Relaxed structures from a DFT study of one Cr atom on free-standing monolayer 1H-WS2 with O in place of one S of the upper face

They can include metastable forms and reference structures, such as a clean host or a free molecule. Learned potentials proposed many of the starting structures, and made any amorphous part.

A slab (CrOS53W27, net moment 2 μB), relaxed in r2SCAN+rVV10:
82
Lattice="14.2655 8.2362 0 -14.2655 8.2362 0 0 0 17" pbc="T T F"
S 14.085 8.134 6.703
S 1.585 3.004 6.827
S -10.871 8.109 6.826
S 11.043 8.245 6.928
S -1.606 13.68 6.928
S -1.582 2.748 6.99
S -4.753 2.759 6.992
S 4.772 2.757 6.982
S -6.324 5.488 7.003
S -3.16 5.486 7.007
S -0.012 5.519 7.012
S 3.186 5.538 6.993
S 6.337 5.505 6.974
S 9.49 5.481 6.951
S -7.877 8.229 6.993
S -4.734 8.223 6.997
S -1.576 8.239 7.003
S 7.91 8.247 6.977
S 1.589 8.254 7.003
S 4.752 8.264 6.997
S -6.332 10.974 6.974
S -3.17 10.965 6.977
S 0.011 10.98 6.992
S 3.169 10.996 7.006
S 6.346 10.991 7.003
S 1.588 13.731 6.989
S 4.773 13.705 7.012
Cr 1.607 0.928 7.464
W 3.192 3.697 8.538
W 6.355 3.671 8.535
W 7.926 6.411 8.532
W 11.085 6.402 8.492
W 9.502 9.148 8.535
W 12.656 9.096 8.465
W -9.469 9.155 8.539
W -4.752 11.898 8.532
W -1.593 11.894 8.535
W -0.062 14.652 8.465
W -3.158 3.647 8.562
W -6.33 3.661 8.567
W 0.013 3.675 8.56
W -11.078 6.413 8.56
W -7.905 6.401 8.566
W -4.741 6.399 8.57
W -1.585 6.417 8.573
W 1.59 6.428 8.565
W 4.766 6.431 8.552
W -6.314 9.151 8.553
W -3.162 9.153 8.56
W 0.004 9.162 8.567
W 3.169 9.17 8.57
W 6.344 9.16 8.56
W 1.578 11.917 8.562
W 4.763 11.894 8.573
W 1.381 0.798 9.554
O 13.992 8.08 9.689
S -1.56 2.671 10.086
S 4.775 2.758 10.083
S -6.327 5.488 10.135
S -3.159 5.474 10.135
S -0.004 5.506 10.124
S 3.196 5.52 10.112
S 6.355 5.497 10.105
S 9.521 5.499 10.083
S -7.889 8.247 10.113
S -4.74 8.237 10.126
S -1.581 8.25 10.133
S 7.934 8.23 10.108
S 11.105 8.221 10.067
S 1.588 8.252 10.135
S 4.762 8.252 10.126
S -6.329 10.994 10.105
S -3.172 10.995 10.108
S -0.009 11.002 10.119
S 3.159 11.003 10.135
S 6.352 10.98 10.133
S 9.522 10.966 10.119
S -1.595 13.746 10.066
S 4.765 13.718 10.124
S 1.531 13.789 10.085
S 1.62 2.968 10.296
S -10.885 8.157 10.297

A slab (CrOS53W27, net moment 4 μB), relaxed in r2SCAN+rVV10:
82
Lattice="14.2655 8.2362 0 -14.2655 8.2362 0 0 0 17" pbc="T T F"
Cr -0.002 1.922 5.978
S -0.002 16.452 7.662
S -1.605 2.728 7.811
S 1.6 2.728 7.812
S -11.09 8.23 7.833
S 11.085 8.23 7.832
S -1.573 13.698 7.847
S 1.568 13.698 7.847
S -6.347 5.481 7.893
S -3.183 5.477 7.884
S -0.002 5.487 7.859
S 3.178 5.477 7.885
S 6.341 5.48 7.894
S -7.929 8.227 7.888
S -4.76 8.224 7.898
S -1.591 8.221 7.892
S 1.586 8.221 7.892
S 4.754 8.224 7.898
S 7.924 8.227 7.887
S -9.501 10.976 7.88
S -6.339 10.967 7.893
S -3.169 10.965 7.889
S -0.002 10.957 7.885
S 3.164 10.965 7.889
S 6.334 10.967 7.893
S 9.496 10.976 7.879
S -4.759 13.709 7.874
S 4.754 13.71 7.874
W -12.744 9.104 9.337
W 12.738 9.105 9.336
W -3.171 3.634 9.442
W -0.003 3.625 9.391
W 3.166 3.634 9.443
W -7.939 6.396 9.449
W -1.589 6.379 9.443
W 1.584 6.379 9.443
W 7.934 6.396 9.448
W -9.532 9.143 9.434
W 9.527 9.143 9.433
W -1.578 11.892 9.441
W 1.573 11.892 9.441
W -3.151 14.637 9.408
W 3.145 14.637 9.409
W -0.003 14.69 9.369
W -4.761 6.391 9.458
W 4.755 6.391 9.458
W -6.348 9.139 9.459
W -3.171 9.139 9.458
W -0.003 9.133 9.454
W 3.166 9.139 9.458
W 6.343 9.139 9.458
W -7.924 11.885 9.455
W -4.75 11.888 9.45
W 4.745 11.888 9.451
W 7.918 11.885 9.454
O -0.003 16.46 10.418
S -1.55 2.662 10.955
S 1.544 2.662 10.955
S -0.003 5.435 10.987
S -6.353 5.48 11.017
S -3.167 5.457 11.011
S 3.162 5.458 11.011
S 6.348 5.48 11.017
S -11.181 8.232 10.959
S -7.954 8.227 11.011
S -4.76 8.223 11.022
S -1.586 8.209 11.014
S 1.58 8.209 11.014
S 4.755 8.223 11.022
S 7.949 8.228 11.01
S 11.175 8.232 10.957
S -9.524 10.963 11.008
S -6.337 10.973 11.019
S -3.16 10.982 11.015
S -0.003 10.976 11.01
S 3.155 10.982 11.015
S 6.332 10.973 11.018
S 9.519 10.962 11.007
S -4.726 13.732 10.997
S 4.72 13.731 10.998
S -1.547 13.771 10.972
S 1.541 13.771 10.973
